Relaxed surfaces of Li2CdSiTe4 (Pmn21)

Miller indices refer to the conventional cell with roughly a = 8.7 Å, b = 7.5 Å, c = 7.0 Å. A slab's termination, or an adsorbate's site, needn't be the most stable one. Unless it was free, the lattice is the bulk crystal's, which may come from another functional.

A (010) slab (4 Cd, 8 Li, 4 Si and 16 Te atoms), relaxed in r2SCAN+rVV10:
32
Lattice="7.2529 0 0 0 8.6688 0 0 0 27.2379" pbc="T T F"
Te 4.401 2.018 7.016
Te 4.401 6.651 7.016
Li 7.013 2.17 7.701
Li 7.013 6.499 7.701
Te 1.166 0 8.329
Si 3.705 0 8.354
Cd 3.8 4.334 8.59
Te 0.907 4.334 8.79
Te 4.497 0 10.742
Cd 0.087 0 10.928
Si 0.061 4.334 11.148
Te 4.798 4.334 11.225
Li 3.641 2.106 12.216
Li 3.641 6.563 12.216
Te 0.914 2.321 12.404
Te 0.914 6.347 12.404
Te 4.541 2.013 14.834
Te 4.541 6.656 14.834
Li 0.014 2.228 15.022
Li 0.014 6.44 15.022
Te 1.171 0 16.013
Si 3.688 0 16.09
Cd 3.713 4.334 16.31
Te 0.87 4.334 16.496
Te 4.534 0 18.448
Cd 0.173 0 18.648
Si 0.079 4.334 18.884
Te 4.793 4.334 18.909
Li 3.387 2.165 19.537
Li 3.387 6.504 19.537
Te 0.774 2.316 20.222
Te 0.774 6.353 20.222

A (110) slab (4 Cd, 8 Li, 4 Si and 16 Te atoms), relaxed in r2SCAN+rVV10:
32
Lattice="7.2529 0 0 0 11.5871 0 0 0 24.6922" pbc="T T F"
Te 0.843 2.699 7.068
Te 4.48 11.172 7.599
Cd 3.417 2.129 7.949
Li 7.087 0.372 7.971
Te 0.796 6.528 8.461
Li 3.478 6.686 8.578
Si 0.109 4.217 8.942
Te 4.804 4.331 8.911
Te 1.176 10.51 9.805
Si 3.699 10.648 9.932
Te 4.597 8.356 10.431
Li 0.11 8.119 10.54
Te 0.92 3.415 11.213
Li 3.692 3.439 11.281
Te 4.467 0.788 11.584
Cd 0.062 0.722 11.663
Cd 3.688 7.622 13.03
Te 0.841 7.556 13.108
Li 0.065 4.906 13.411
Te 4.546 4.929 13.479
Li 3.736 0.225 14.152
Te 0.971 11.576 14.261
Si 0.073 9.283 14.76
Te 4.803 9.421 14.887
Te 1.178 4.014 15.782
Si 3.735 4.127 15.75
Li 7.105 1.659 16.114
Te 4.422 1.816 16.231
Cd 7.043 6.215 16.743
Li 3.461 7.973 16.721
Te 0.854 8.76 17.094
Te 4.469 5.646 17.625

A (120) slab (6 Cd, 12 Li, 6 Si and 24 Te atoms), relaxed in r2SCAN+rVV10 with the first 24 atoms held:
48
Lattice="7.2529 0 0 0 18.9658 0 0 0 26.0071" pbc="T T F"
Te 4.505 11.832 10.704
Li 7.232 12.051 10.707
Cd 3.662 14.547 11.096
Te 0.819 14.58 11.17
Te 4.445 0.424 11.323
Cd 0.036 0.456 11.397
Li 3.605 2.952 11.786
Te 0.879 3.172 11.789
Te 4.505 8.155 12.335
Li 7.232 8.01 12.499
Te 1.131 10.448 12.545
Si 3.646 10.504 12.67
Si 0.02 15.541 13.337
Te 4.758 15.597 13.463
Li 3.605 18.035 13.508
Te 0.879 17.889 13.673
Te 4.505 3.907 14.218
Li 7.232 4.127 14.222
Cd 3.662 6.623 14.61
Te 0.819 6.655 14.684
Te 4.445 11.465 14.837
Cd 0.036 11.498 14.911
Li 3.605 13.994 15.3
Te 0.879 14.213 15.303
Te 4.437 0.657 7.135
Te 0.804 3.821 7.577
Li 7.021 1.358 7.693
Cd 3.361 2.96 8.25
Te 4.353 15.964 8.729
Te 1.134 18.421 8.996
Si 3.672 18.335 9.162
Li 6.967 16.201 9.363
Si 0.058 4.613 9.855
Te 4.749 4.678 9.926
Te 0.722 6.966 10.108
Li 3.4 7.036 10.106
Li 7.026 0.043 15.901
Te 4.348 0.113 15.899
Te 1.122 2.401 16.081
Si 3.684 2.466 16.152
Li 3.341 9.844 16.644
Si 0.046 7.709 16.845
Te 4.761 7.624 17.011
Te 0.726 10.081 17.278
Cd 6.987 4.119 17.757
Li 3.395 5.721 18.314
Te 4.43 3.258 18.43
Te 0.81 6.422 18.872

A (230) slab (10 Cd, 20 Li, 10 Si and 40 Te atoms), relaxed in r2SCAN+rVV10 with the first 46 atoms held:
80
Lattice="7.2529 0 0 0 30.2123 0 0 0 27.5397" pbc="T T F"
Cd 0.036 0.573 11.43
Te 1.131 10.63 11.407
Li 3.605 3.097 11.525
Te 0.879 3.316 11.503
Te 4.505 8.329 11.465
Si 3.646 10.7 11.525
Li 3.605 18.278 11.481
Li 7.232 8.204 11.646
Si 0.02 15.781 11.602
Te 4.505 23.166 11.625
Li 7.232 23.384 11.602
Te 4.758 15.851 11.72
Te 0.879 18.152 11.662
Cd 3.662 25.909 11.698
Te 0.819 25.949 11.767
Cd 0.036 11.948 13.636
Te 4.445 11.907 13.566
Te 1.131 22.006 13.613
Li 3.605 14.472 13.732
Te 0.879 14.691 13.709
Te 4.505 19.704 13.672
Si 3.646 22.075 13.731
Li 3.605 29.653 13.688
Te 4.505 4.329 13.831
Li 7.232 4.547 13.808
Si 0.02 27.156 13.808
Cd 3.662 7.071 13.904
Li 7.232 19.579 13.852
Te 4.758 27.226 13.926
Te 0.879 29.528 13.868
Te 0.819 7.112 13.973
Te 1.131 3.169 15.82
Cd 0.036 23.323 15.842
Te 4.445 23.282 15.772
Te 4.505 0.867 15.878
Si 3.646 3.238 15.937
Li 3.605 10.816 15.894
Li 3.605 25.847 15.938
Te 0.879 26.066 15.915
Si 0.02 8.319 16.015
Te 4.505 15.704 16.037
Li 7.232 15.922 16.014
Li 7.232 0.742 16.058
Te 4.758 8.389 16.132
Te 0.879 10.691 16.074
Cd 3.662 18.447 16.11
Te 4.406 0.241 7.117
Te 0.802 3.447 7.252
Li 6.989 1.013 7.628
Cd 3.359 2.652 8.015
Te 4.323 26.986 9.145
Te 1.105 29.488 9.149
Te 4.413 11.663 9.329
Si 3.643 29.393 9.273
Si 0.057 4.513 9.413
Te 0.717 6.881 9.392
Li 3.395 6.933 9.4
Te 0.744 14.765 9.411
Te 4.747 4.57 9.464
Li 7.038 12.29 9.791
Li 6.93 27.331 9.781
Cd 3.323 14.076 10.143
Te 4.429 0.469 11.284
Te 0.803 18.55 16.255
Cd 6.949 4.943 17.397
Li 3.412 6.73 17.749
Li 3.304 21.901 17.759
Te 4.371 4.255 18.129
Te 4.344 12.138 18.148
Li 7.021 12.086 18.139
Te 1.121 14.449 18.076
Si 3.683 14.506 18.127
Te 0.787 7.356 18.21
Si 0.016 19.839 18.267
Te 4.731 19.744 18.391
Te 0.697 22.246 18.394
Cd 6.986 16.368 19.524
Li 3.363 18.006 19.912
Te 4.429 15.573 20.288
Te 0.779 18.778 20.422
